Relaxed structures: amorphous In37Ge26Sn20Zn17 oxide

A learned potential made each cell by melting and quenching, and DFT then relaxed it at 0 K.

A cell of the glass, with its volume free (Ge10In14O63Sn8Zn6), relaxed in r2SCAN+rVV10:
101
Lattice="11.0447 0 0 0 11.0447 0 0 0 11.0447" pbc="T T T"
In 3.664 6.025 0.234
O 0.74 0.483 0.547
O 1.666 6.412 0.486
O 5.683 9.121 0.527
O 3.884 0.451 0.689
Sn 3.935 2.458 0.669
O 8.141 3.094 0.916
Zn 1.22 8.123 0.97
O 0.56 3.308 1.122
In 10.071 10.253 1.148
O 3.024 9.103 1.172
Ge 6.296 6.353 1.349
O 3.303 4.257 1.466
Zn 1.328 4.975 1.687
O 7.672 7.278 1.715
O 4.704 6.89 1.909
In 2.163 10.893 2.01
Zn 10.043 2.843 2.097
O 9.503 0.992 2.211
O 5.01 2.423 2.387
Ge 7.58 3.695 2.424
O 6.234 4.821 2.366
O 0.616 9.452 2.367
In 4.837 9.019 2.451
O 9.034 4.647 2.797
O 6.26 10.843 2.877
O 2.232 1.683 2.98
O 8.974 9.519 3.14
O 0.796 5.975 3.27
Sn 8.094 0.256 3.395
In 4.32 4.174 3.434
O 7.598 2.437 3.733
In 7.802 7.842 3.718
O 3.488 10.283 3.799
In 4.819 0.972 3.885
O 10.712 3.147 4.086
O 5.832 8.415 4.149
In 0.074 8.541 4.107
Ge 1.392 2.529 4.283
O 2.313 4.018 4.317
Sn 10.265 5.319 4.273
O 9.622 7.217 4.4
O 4.275 5.95 4.621
O 2.111 8.039 4.558
O 6.917 6.29 4.936
O 4.554 2.754 5.024
O 9.135 0.639 5.107
In 2.255 5.999 5.113
Sn 8.807 2.639 5.433
Ge 5.346 7.158 5.408
Ge 2.747 9.518 5.356
O 1.182 1.488 5.628
O 0.794 9.893 5.564
O 6.008 0.569 5.676
O 9.152 4.578 5.762
O 0.351 5.953 5.959
O 4.185 8.482 6.121
Sn 10.762 0.379 6.449
O 7.17 3.214 6.475
O 7.254 9.109 6.526
O 3.251 10.776 6.529
Sn 5.455 2.244 6.685
In 7.471 5.435 6.742
In 5.386 10.108 7
O 9.814 2.112 7.075
O 2.924 5.669 7.117
O 5.766 6.641 7.173
O 9.121 7.04 7.226
O 2.713 2.794 7.416
Ge 10.756 6.365 7.553
Ge 8.481 8.684 7.66
O 9.833 9.84 7.663
O 5.162 3.88 8.02
Ge 3.347 4.261 8.072
O 0.759 0.461 8.169
Sn 2.726 0.931 8.184
O 4.777 1.069 8.173
O 0.794 7.633 8.185
O 10.706 4.997 8.587
In 9.4 3.431 8.657
Zn 2.431 6.79 8.727
O 7.622 4.892 8.821
O 5.518 9.59 9.028
In 5.845 7.409 9.096
In 0.49 9.604 9.071
O 7.555 2.332 9.199
O 7.829 8.233 9.244
O 2.601 10.241 9.3
Ge 6.426 3.681 9.389
O 2.972 4.962 9.598
O 3.81 7.655 9.793
O 10.259 2.189 10.067
O 2.392 2.207 10.177
Zn 7.17 9.631 10.489
Sn 4.05 9.675 10.52
O 5.394 3.314 10.71
O 5.893 5.981 10.701
Zn 8.364 1.568 10.839
O 10.911 8.89 10.833
Ge 0.75 2.096 10.892
O 8.515 10.776 10.946

A cell of the glass, with its volume free (Ge10In14O62Sn7Zn7), relaxed in r2SCAN+rVV10:
100
Lattice="11.0217 0 0 0 11.0217 0 0 0 11.0217" pbc="T T T"
O 5.249 5.596 0.058
O 1.723 9.34 0.471
Ge 9.222 5.932 0.704
O 10.243 10.961 0.663
In 1.422 7.327 0.8
O 2.284 4.027 1.12
O 10.904 6.041 1.232
O 6.305 3.344 1.372
Ge 1.728 2.438 1.456
In 8.014 8.81 1.54
O 9.283 4.247 1.571
O 5.49 0.519 1.655
O 8.445 1.594 1.685
In 5.389 6.529 1.845
O 5.993 8.515 1.882
Ge 7.947 3.231 2.041
O 8.083 6.612 2.036
O 3.277 6.946 1.977
O 2.9 1.475 2.306
O 0.26 2.541 2.38
Zn 10.953 4.595 2.714
In 10.007 0.786 2.773
In 4.971 2.215 2.801
O 0.949 7.776 2.899
In 5.063 9.986 2.932
O 8.872 9.836 3.16
Ge 2.614 7.7 3.446
O 3.171 9.38 3.469
O 0.451 10.607 3.537
O 7.702 3.882 3.63
O 3.967 3.825 3.691
O 5.93 6.153 3.79
In 2.279 0.24 3.959
Sn 7.959 5.952 4.044
O 1.344 4.781 4.229
O 9.927 5.514 4.176
In 10.59 8.766 4.163
O 4.23 0.693 4.326
O 6.46 1.665 4.287
O 9.723 1.937 4.698
Ge 2.567 3.628 4.739
O 3.131 7.009 4.942
O 5.951 9.87 4.864
O 1.644 2.058 4.984
Zn 4.491 5.628 5.035
O 8.481 7.747 4.987
In 7.967 9.818 5.214
In 7.821 2.779 5.442
Ge 5.66 0.553 5.49
O 0.445 7.628 5.632
Ge 0.007 2.254 5.816
O 7.627 5.024 5.801
Sn 0.183 5.646 5.778
O 9.899 9.992 5.833
O 3.288 4.118 6.24
O 7.315 0.519 6.38
O 0.283 3.764 6.62
Zn 2.297 7.903 6.595
O 5.889 3.218 6.666
O 5.213 6.143 6.852
Zn 9.017 7.484 6.908
O 1.73 9.898 6.896
O 4.683 0.706 6.967
Ge 6.385 4.874 6.992
O 9.7 5.75 7.146
O 0.062 1.214 7.225
O 8.74 2.864 7.333
O 1.595 6.149 7.327
O 3.919 8.679 7.497
In 4.074 2.768 7.63
Zn 5.593 7.917 7.593
Sn 10.836 10.2 7.571
O 7.418 8.26 7.937
Sn 3.361 10.538 8.018
Zn 7.965 1.254 8.096
O 2.611 1.437 8.206
O 10.177 8.43 8.319
O 7.188 4.885 8.513
Sn 9.256 4.389 8.595
O 9.139 10.836 8.754
Ge 1.242 5.538 8.905
Sn 0.907 2.056 8.997
O 1.928 3.872 9.093
O 0.811 10.861 9.263
Sn 8.565 8.987 9.43
O 4.668 3.326 9.55
O 10.681 5.446 9.562
O 10.145 2.658 9.653
O 4.322 10.581 9.725
O 7.251 1.816 9.914
O 2.265 6.37 10.115
In 6.494 3.975 10.329
O 8.358 5.048 10.46
In 3.455 4.649 10.605
In 5.898 0.355 10.672
Zn 9.067 1.277 10.702
O 7.467 9.938 10.824
O 1.48 1.421 11.003
O 9.089 7.762 11.014
Ge 0.817 10.695 11.016

A cell of the glass, with its volume free (Ge10In14O63Sn8Zn6), relaxed in r2SCAN+rVV10:
101
Lattice="10.7827 0 0 0 10.7827 0 0 0 10.7827" pbc="T T T"
O 9.568 8.524 0.041
O 1.174 0.576 0.168
O 4.881 9.885 0.298
Ge 5.251 0.784 0.571
O 3.789 1.842 0.664
O 8.351 2.69 0.725
O 5.659 3.988 0.672
Sn 3.053 6.8 0.706
In 6.429 8.157 0.657
Sn 7.581 4.611 0.789
O 7.838 6.577 0.827
Sn 10.206 6.913 1.149
Sn 10.268 10.175 1.127
O 9.818 4.875 1.203
O 1.202 3.101 1.673
O 0.615 8.656 1.74
O 1.411 5.988 1.783
Sn 2.189 1.401 1.865
O 5.942 1.251 2.157
Zn 7.887 1.682 2.339
O 8.413 10.398 2.392
O 3.254 7.692 2.542
O 0.371 0.423 2.688
In 5.187 3.322 2.668
O 7.38 3.939 2.72
O 4.31 5.274 2.719
O 6.239 8.444 2.701
O 3.026 10.564 2.653
In 10.547 3.923 2.971
O 9.524 7.375 2.954
O 9.429 2.224 3.493
O 3.385 2.29 3.506
Zn 5.461 6.834 3.519
In 1.756 9.068 3.473
Ge 7.307 9.592 3.536
Sn 2.646 6.003 3.593
In 4.277 0.392 4.233
Ge 10.343 0.833 4.296
O 1.4 4.568 4.27
Ge 8.717 6.853 4.388
O 9.448 5.027 4.469
O 7.074 6.095 4.478
O 6.252 10.644 4.496
O 5.986 2.902 4.657
Sn 7.575 4.124 4.752
O 8.005 8.553 4.762
O 1.576 7.218 4.885
O 4.185 6.672 4.993
O 0.393 9.901 5.018
O 8.926 0.288 5.228
O 0.809 1.663 5.24
O 3.134 9.557 5.19
In 2.525 3.079 5.375
Zn 7.202 1.32 5.474
O 9.646 7.118 5.898
O 8.337 2.862 6.087
In 0.305 5.591 6.076
O 3.487 1.272 6.161
In 9.539 9.201 6.168
Sn 3.048 7.804 6.273
O 3.64 4.447 6.5
In 1.722 10.755 6.594
Zn 5.049 5.742 6.653
O 1.059 3.735 6.85
O 6.824 4.953 7.014
O 6.095 1.38 7.101
In 10.071 2.689 7.252
O 9.667 4.863 7.592
O 1.684 6.345 7.621
O 4.452 7.376 7.62
O 2.048 8.896 7.648
Ge 4.322 1.183 7.785
O 8.489 9.769 7.812
O 0.343 0.942 7.949
Zn 2.541 4.46 8.091
Ge 8.168 5.52 8.127
O 4.93 10.259 8.065
In 6.588 3.109 8.188
O 10.411 8.365 8.301
O 8.349 1.892 8.504
O 7.915 7.147 8.536
In 6.919 0.01 8.6
O 2.781 0.62 8.62
O 4.56 2.82 8.558
Ge 1.084 7.527 8.842
Ge 8.791 8.569 9.157
In 4.102 8.794 9.236
Ge 1.347 1.465 9.368
O 2.126 3.057 9.499
O 7.659 4.462 9.48
O 10.544 2.759 9.72
O 7.25 9.189 9.907
O 6.295 1.362 10.07
Ge 9.038 1.946 10.117
O 0.254 6.342 10.06
O 2.256 8.098 10.097
O 2.909 5.172 10.338
Zn 4.089 3.563 10.366
O 9.23 0.276 10.509
O 4.788 7.253 10.621
In 0.906 4.365 10.748

A cell of the glass, with its volume free (Ge10In14O62Sn7Zn7), relaxed in r2SCAN+rVV10:
100
Lattice="10.8771 0 0 0 10.8771 0 0 0 10.8771" pbc="T T T"
In 3.85 6.091 0.023
O 1.791 5.757 0.072
O 8.15 9.807 0.062
O 5.549 3.187 0.236
O 0.427 8.493 0.191
Sn 9.171 0.724 0.531
O 10.036 6.096 0.737
O 2.462 10.136 0.8
O 1.079 3.195 0.939
Ge 4.176 10.371 0.974
In 10.092 4.046 1.159
O 7.868 4.3 1.295
O 7.24 1.091 1.357
In 3.049 2.86 1.666
O 4.297 1.057 1.761
O 5.281 9.255 1.8
O 3.734 4.945 1.898
Sn 7.251 10.008 1.882
Zn 1.225 8.929 2.029
O 9.542 2.236 2.051
In 9.258 7.202 2.32
O 2.647 7.557 2.296
O 9.307 10.395 2.27
O 7.486 8.108 2.409
In 7.406 2.701 2.707
Ge 2.653 5.969 2.899
O 5.42 2.933 3.305
O 1.255 4.983 3.359
O 1.03 10.406 3.417
O 10.775 8.01 3.475
O 2.721 2.388 3.642
In 10.17 0.781 3.661
In 5.793 8.338 3.782
O 6.495 10.417 3.847
In 4.566 1.047 3.854
O 9.388 5.781 3.862
O 6.283 6.299 4.026
O 3.762 9.999 4.016
O 8.243 1.649 4.421
In 5.272 4.584 4.503
O 3.545 5.991 4.525
Ge 2.163 9.872 4.647
O 10.72 2.515 4.81
Sn 1.584 3.47 4.843
O 7.444 4.055 4.769
Zn 0.261 6.392 4.751
Zn 9.708 8.834 4.924
Sn 7.957 6.001 5.241
O 2.07 8.198 5.31
O 7.813 8.173 5.256
O 9.611 10.645 5.618
In 7.212 0.324 5.692
Sn 8.947 3.052 5.756
Ge 3.497 7.3 5.842
O 5.004 8.222 5.765
O 5.125 1.155 5.864
O 1.838 0.104 5.967
O 1.191 5.094 6.016
O 10.28 7.499 6.297
O 2.621 2.744 6.402
O 9.262 4.857 6.535
O 4.912 4.415 6.562
Zn 5.746 2.759 6.907
O 6.945 6.259 6.991
Sn 6.81 8.241 7.049
In 0.077 0.464 7.096
O 7.587 2.255 7.113
In 3.374 0.863 7.244
In 2.859 4.551 7.439
O 3.408 6.581 7.403
O 6.707 10.206 7.411
O 9.99 2.347 7.499
Zn 10.791 4.987 7.666
Ge 10.1 8.068 7.931
Zn 5.513 5.778 8.212
O 8.444 8.426 8.318
O 0.12 9.547 8.256
O 3.183 9.846 8.275
O 4.838 1.895 8.427
O 1.542 1.059 8.537
O 5.598 7.933 8.619
Ge 8.611 2.613 8.739
O 1.246 4.076 8.692
O 10.783 6.706 8.892
O 7.416 3.917 9.18
O 4.112 4.575 9.21
Zn 7.515 10.168 9.194
Ge 4.351 8.972 9.252
O 8.337 1.075 9.523
Ge 4.466 2.9 9.767
In 1.45 10.048 9.845
Sn 0.967 2.5 9.898
O 9.85 3.196 10.018
O 3.362 7.952 10.238
O 5.024 10.303 10.258
O 3.018 2.272 10.493
O 5.965 5.928 10.477
Ge 0.492 6.806 10.611
O 0.146 0.704 10.679
Ge 6.804 4.431 10.779

A cell of the glass, with its volume free (Ge9In14O61Sn8Zn6), relaxed in r2SCAN+rVV10:
98
Lattice="10.8931 0 0 0 10.8931 0 0 0 10.8931" pbc="T T T"
O 9.18 1.035 0.052
Ge 4.981 1.667 0.128
Sn 10.153 7.79 0.069
O 1.112 0.624 0.584
O 3.099 9.454 0.592
O 6.508 2.487 0.709
O 7.238 10.09 0.782
O 4.019 6.535 0.934
Ge 1.239 9.703 1.047
O 1.119 7.721 1.163
O 7.004 6.604 1.445
O 10.174 9.473 1.367
In 0.392 2.5 1.457
O 9.293 3.218 1.533
O 9.948 6.429 1.609
O 4.432 1.277 1.748
Sn 8.827 10.891 1.887
Zn 6.871 8.439 1.97
In 8.437 5.098 2.138
O 0.988 4.785 2.512
Ge 0.718 6.564 2.513
O 5.001 8.473 2.543
Ge 4.176 6.879 2.664
In 6.012 2.438 2.815
O 1.793 10.015 2.752
In 3.85 10.197 2.822
O 10.168 1.11 2.989
O 1.651 2.424 3.196
O 2.512 6.89 3.243
O 8.012 9.442 3.184
O 7.597 1.125 3.289
O 7.465 3.913 3.528
O 5.144 5.708 3.476
O 5.223 0.274 4.007
Ge 1.192 3.916 4.037
In 1.026 0.595 4.099
O 0.097 6.918 4.104
In 8.918 2.539 4.269
O 4.853 2.867 4.482
Sn 6.992 10.404 4.613
In 1.594 8.133 4.832
O 3.525 8.872 4.753
O 10.554 3.708 4.865
O 0.32 9.722 5.011
O 2.931 0.646 5.115
O 2.418 4.412 5.217
In 4.752 4.83 5.242
Ge 4.53 1.393 5.435
O 6.418 8.814 5.674
O 8.476 0.086 5.827
O 0.318 1.245 6.007
O 6.085 0.775 6.202
O 3.793 6.469 6.324
O 8.414 2.76 6.423
Sn 4.519 8.49 6.411
Sn 10.217 10.334 6.597
Sn 2.096 5.445 6.938
O 1.23 7.282 6.851
O 3.917 1.999 7.03
O 5.686 4.391 7.012
In 2.318 0.66 7.194
In 10.505 2.802 7.22
O 8.388 6.175 7.232
O 9.524 8.616 7.298
Zn 10.213 6.71 7.433
Sn 7.591 1.087 7.512
O 0.327 4.764 7.521
In 7.554 8.102 7.477
O 3.33 9.629 7.555
In 7.617 4.39 7.772
O 5.593 7.707 7.883
O 0.832 10.258 7.925
O 9.508 0.802 8.106
Zn 4.832 3.156 8.269
O 3.177 4.648 8.383
O 1.242 1.972 8.547
Zn 4.649 6.077 8.465
In 1.72 8.491 8.556
O 7.22 10.116 8.557
O 6.933 2.462 8.873
O 9.356 3.55 8.977
O 6.234 5.517 9.423
O 10.886 6.744 9.415
O 3.198 7.338 9.394
Zn 2.291 3.306 9.604
In 0.037 0.529 9.661
Zn 10.715 4.846 9.673
O 5.18 0.27 9.996
O 4.108 2.795 10.053
O 8.268 7.717 10.095
Ge 6.417 9.925 10.117
O 0.582 9.299 10.2
O 5.616 8.38 10.514
Sn 8.295 2.864 10.611
Ge 7.211 6.346 10.588
O 0.868 3.703 10.767
O 8.276 4.925 10.858
Ge 3.893 7.992 10.855

A cell of the glass, with its volume free (Ge10In14O62Sn7Zn7), relaxed in r2SCAN+rVV10:
100
Lattice="10.8239 0 0 0 10.8239 0 0 0 10.8239" pbc="T T T"
In 4.874 1.077 0.083
In 8.428 1.373 0.08
O 10.628 6.917 0.185
Ge 0.511 2.81 0.303
O 1.258 4.433 0.305
Ge 6.859 9.203 0.376
In 3.511 4.836 0.629
O 7.935 5.835 0.616
O 3.31 10.652 0.588
O 8.506 8.764 0.773
Ge 6.268 6.352 1.006
O 0.542 9.822 1.312
O 6.047 10.327 1.459
In 9.747 5.735 1.783
O 4.806 5.88 1.931
O 0.749 2.308 2.005
O 3.197 8.436 2.006
O 8.651 1.022 2.108
O 4.672 1.37 2.344
O 6.586 7.634 2.306
O 3.481 3.766 2.5
Sn 3.791 10.35 2.478
O 0.964 5.736 2.812
O 6.424 3.673 2.936
O 9.415 3.938 2.858
Zn 7.243 0.02 2.986
Ge 0.679 9.862 3.014
Ge 4.894 2.886 3.196
Sn 9.944 1.998 3.324
In 4.382 7.36 3.363
In 1.711 3.851 3.472
O 8.47 6.152 3.602
O 0.132 8.248 3.594
O 2.156 10.606 3.684
O 8.085 9.23 3.778
Ge 7.438 7.591 3.919
O 4.831 9.439 3.916
O 10.429 0.059 4.011
Ge 1.045 6.847 4.211
Sn 7.893 4.216 4.263
O 6.453 0.559 4.721
O 8.518 2.323 4.725
O 0.603 2.635 4.675
O 2.681 7.277 4.696
O 5.914 7.183 4.754
O 4.461 2.605 4.857
In 9.473 9.467 5.306
O 0.393 5.739 5.442
Ge 5.293 10.274 5.408
O 2.68 4.6 5.488
Zn 2.044 0.547 5.74
O 6.455 4.7 5.667
O 8.205 7.672 5.846
Zn 7.672 1.19 6.074
Sn 4.57 4.198 6.06
O 8.949 4.588 6.123
O 3.796 10.757 6.144
O 0.062 8.237 6.194
In 0.829 3.76 6.506
Zn 2.681 6.46 6.534
Zn 6.507 6.608 6.519
In 9.713 6.514 6.7
O 5.963 9.522 6.853
O 8.875 10.678 6.893
O 1.811 1.96 7.105
O 4.536 6.089 7.074
O 1.047 10.333 7.258
Ge 8.506 3.555 7.52
O 7.273 2.311 7.561
O 10.088 2.781 7.657
O 4.518 3.38 7.821
O 1.538 7.132 7.943
Ge 0.645 8.706 7.872
In 7.734 9.259 8.018
Zn 4.304 10.2 7.983
In 10.789 0.936 8.315
O 1.837 4.377 8.347
O 7.061 7.23 8.358
O 10.069 5.656 8.57
O 9.739 8.477 8.601
Sn 2.884 2.544 8.738
O 7.676 4.545 8.698
O 4.117 0.959 8.957
In 4.963 6.924 8.991
O 3.911 8.655 8.953
In 5.986 3.505 9.28
Zn 8.388 6.138 9.54
Sn 1.016 5.848 9.558
O 1.134 9.107 9.632
O 6.925 10.187 9.729
O 9.725 0.097 9.913
O 1.278 1.831 9.86
O 5.478 5.346 10.339
O 3.921 3.075 10.44
O 2.811 6.499 10.352
Sn 10.217 9.02 10.647
O 6.59 2.182 10.709
O 9.666 3.039 10.741
In 2.857 8.679 10.743
O 5.814 7.818 10.82
